Relaxed structures from a DFT study of an O vacancy near the interface of amorphous Al2O3 on amorphous InGa3Zn2O8

They can include metastable forms and reference structures, such as a clean host or a free molecule. Learned potentials proposed many of the starting structures, and made any amorphous part.

A reaction's end (Al52Ga30H2In10O157Zn20, charge +2), relaxed in HSE06:
271
Lattice="11 0 0 0 11 0 0 0 25.3497" pbc="T T T"
Ga 8.336 3.893 0.215
O 7.845 9.344 0.234
O 0.274 9.891 0.28
In 2.513 3.879 0.393
Zn 7.478 0.269 0.641
Zn 3.573 0.686 0.661
O 5.613 7.183 0.762
Ga 5.52 5.239 0.949
Ga 9.573 9.072 0.912
Ga 3.415 7.314 0.99
O 3.662 5.451 1.134
O 5.774 3.177 1.185
O 8.922 5.43 1.203
In 10.946 6.172 1.21
O 1.492 7.694 1.169
O 8.922 2.821 1.635
O 0.347 1.001 1.716
O 2.979 2.322 1.72
Zn 10.88 2.876 1.652
O 3.261 10.199 1.83
Zn 1.457 9.627 1.875
O 6.274 0.312 2.181
O 8.977 10.503 2.165
O 9.859 7.775 2.32
O 0.699 4.468 2.373
Ga 6 2.046 2.541
O 5.923 5.475 2.818
Zn 8.3 6.442 2.779
O 3.904 7.842 2.764
Ga 10.335 0.329 3.085
O 7.212 7.977 3.147
Zn 8.58 3.741 3.223
Ga 5.574 7.267 3.31
Ga 2.803 2.028 3.491
Ga 3.85 9.932 3.523
In 7.285 9.979 3.472
O 0.403 9.806 3.594
O 4.676 2.521 3.887
Zn 4.69 4.569 3.929
O 0.992 6.768 3.874
Ga 10.707 8.065 3.947
O 7.268 2.336 3.959
Ga 1.272 4.889 4.061
O 2.874 0.411 4.259
O 10.079 1.718 4.311
O 8.581 5.222 4.332
Zn 2.818 7.199 4.338
O 5.425 9.814 4.445
O 1.806 3 4.673
O 3.084 5.255 4.734
O 8.594 10.575 5.014
O 2.968 8.966 5.09
Ga 8.429 1.407 5.213
O 5.107 7.246 5.17
Zn 1.584 10.362 5.162
Ga 5.896 2.465 5.311
O 9.945 7.874 5.576
O 5.86 4.214 5.713
Zn 10.677 2.999 5.768
O 0.479 4.769 5.789
Ga 4.623 8.887 6.025
O 6.744 1.184 6.24
In 7.787 5.065 6.263
H 3.541 1.8 6.405
O 8.797 2.835 6.424
Zn 4.776 5.884 6.427
In 2.276 3.973 6.589
O 0.407 10.139 6.616
Zn 10.758 6.384 6.673
In 9.168 9.434 6.717
H 3.707 1.855 7.141
O 4.641 10.428 7.092
O 7.221 9.248 7.432
O 0.818 2.528 7.512
O 9.249 5.617 7.525
O 1.448 7.029 7.508
Ga 6.35 10.86 7.503
O 6.313 6.024 7.632
Zn 0.254 0.66 7.718
O 3.697 4.9 7.723
Ga 0.982 8.738 7.818
O 4.291 8.068 7.866
O 9.276 0.363 8.18
In 8.153 2.265 8.378
O 10.208 8.686 8.438
Zn 3.004 6.707 8.753
In 6.239 7.797 8.842
O 2.129 9.709 8.775
Ga 4.004 9.843 8.818
O 6.5 1.105 8.863
Ga 5.481 4.765 8.928
O 7.158 3.981 9.007
O 3.722 0.673 9.311
Ga 0.378 2.84 9.341
Zn 8.792 5.151 9.329
O 9.615 3.167 9.635
O 0.299 0.959 9.823
O 1.647 4.057 9.818
Ga 5.124 1.575 9.942
O 4.637 3.328 9.915
O 4.818 6.237 9.902
O 7.888 7.177 9.939
Ga 9.599 7.853 9.933
O 5.641 9.571 9.889
Ga 9.632 10.985 10.026
Zn 2.041 0.151 10.182
O 10.212 6.206 10.363
O 2.265 6.969 10.725
Ga 3.064 3.441 10.849
O 8.248 0.779 10.915
O 9.881 9.407 11.009
In 0.846 5.457 11.287
O 2.968 9.841 11.299
Zn 6.647 10.566 11.311
O 2.482 1.832 11.54
In 9.161 2.603 11.744
Zn 7.78 6.309 11.748
Ga 4.293 6.446 11.696
O 5.351 1.122 11.847
Ga 2.203 8.38 11.99
O 0.044 3.537 12.056
O 8.218 4.484 12.117
O 3.395 4.774 12.08
O 5.997 6.962 12.283
Zn 3.603 0.235 12.45
Ga 1.069 1.6 12.782
O 10.296 1.103 12.873
O 8.445 7.881 12.918
Ga 9.862 9.074 12.89
O 3.494 7.537 13.036
O 0.627 8.329 13.04
Ga 6.142 2.03 13.29
O 0.635 5.669 13.348
O 1.953 0.094 13.485
Ga 6.682 8.2 13.48
O 6.529 10.082 13.477
O 7.964 2.184 13.568
O 5.944 3.806 13.573
Al 7.84 4.137 13.81
Zn 4.062 4.239 13.775
Al 0.151 4.072 13.859
O 1.375 2.816 14.062
Al 0.709 7.079 14.338
O 9.713 10.021 14.456
Ga 9.495 0.943 14.606
O 9.531 3.997 14.58
O 7.518 5.66 14.743
O 5.46 1.392 14.932
Al 3.741 7.543 14.864
O 5.789 7.651 15.038
O 4.212 5.755 15.052
O 3.391 9.357 15.071
Al 2.028 10.518 15.125
Al 6.47 10.89 15.11
O 2.102 6.842 15.316
O 10.328 7.301 15.362
O 3.315 3.478 15.507
Al 5.903 5.808 15.593
O 8.021 0.436 15.793
Al 1.512 2.542 15.831
Al 8.752 6.534 15.763
O 10.572 1.912 15.896
O 0.84 4.319 15.888
Al 2.544 5.163 15.884
O 2.344 0.988 16.033
Al 9.99 9.012 15.988
O 0.722 9.686 16.023
Al 4.814 2.715 16.114
O 8.283 8.269 16.069
O 5.789 9.859 16.344
Al 9.854 3.576 16.38
O 5.889 4.124 16.404
Al 6.615 8.269 16.69
Al 4.127 9.436 16.693
O 9.024 5.184 16.907
O 8.16 2.867 16.952
O 4.117 7.716 16.975
O 6.746 6.411 17.119
Al 7.376 4.409 17.347
Al 8.027 1.196 17.421
O 4.425 1.955 17.612
O 2.655 5.34 17.619
O 2.98 10.238 17.639
O 1.639 2.599 17.761
Al 1.232 9.659 17.75
Al 2.781 1.064 17.901
Al 2.954 7.024 18.129
O 10.264 9.14 18.054
O 10.407 3.494 18.184
O 1.486 7.994 18.217
O 6.615 0.61 18.297
Al 1.266 4.367 18.335
O 9.441 0.809 18.42
O 6.881 8.579 18.414
Al 0.004 1.821 18.506
O 0.988 0.238 18.563
O 0.193 5.761 18.563
Al 9.537 5.097 18.929
Al 7.316 6.873 18.889
Al 10.837 7.465 18.924
O 9.066 6.907 19.025
O 7.577 4.82 19.053
Al 5.242 1.583 19.183
Al 9.539 10.26 19.314
Al 6.461 10.092 19.381
O 3.512 0.98 19.639
O 4.811 9.39 19.656
O 3.547 6.832 19.76
O 6.047 2.953 20.106
O 1.951 4.273 20.06
O 6.049 6.482 20.072
O 0.551 1.916 20.224
O 8.05 10.062 20.202
Al 1.058 0.173 20.46
Al 6.228 4.741 20.51
O 5.832 0.506 20.606
O 0.262 7.531 20.646
Al 4.985 7.864 20.632
O 2.192 9.778 20.581
O 9.851 4.745 20.652
O 10.518 10.34 20.746
Al 3.861 10.515 20.654
Al 3.015 5.524 20.799
Al 1.369 3.055 21.228
O 4.444 4.635 21.386
Al 6.656 1.872 21.458
Al 0.11 5.864 21.499
Al 1.807 8.171 21.512
O 6.315 8.614 21.624
O 1.861 6.268 21.901
O 3.662 8.198 21.882
Al 7.689 9.582 21.876
O 8.331 2.367 21.975
O 7.262 4.898 22.024
Al 8.964 4.25 22.14
O 2.748 2.469 22.237
O 1.077 0.418 22.26
O 0.45 3.98 22.378
O 3.999 10.957 22.463
Al 4.198 3.406 22.639
Al 10.703 10.184 22.568
O 9.856 6.05 22.748
O 9.177 9.065 22.704
O 5.693 2.475 22.829
O 7.193 0.096 22.857
Al 2.554 0.838 23.02
O 0.892 8.837 23.024
Al 8.513 1.356 23.444
Al 6.641 5.772 23.441
O 5.077 6.415 23.482
Al 9.31 7.484 23.531
Al 4.275 7.929 23.48
Al 5.457 10.807 23.501
O 10.019 0.478 23.868
O 9.306 3.805 23.954
O 7.65 7.108 24.042
Al 0.072 3.972 24.057
O 5.44 9.156 24.158
O 4.087 3.474 24.408
O 2.953 8.04 24.65
O 2.15 0.573 24.682
Al 5.751 2.599 24.734
O 6.672 4.583 24.832
Al 1.115 8.389 24.761
O 5.177 0.862 24.899
O 7.578 1.918 24.857
O 0.959 5.145 25.013
O 10.325 7.7 24.98
O 0.545 2.603 25.075
Al 6.626 8.178 25.055
Al 0.434 0.75 25.202
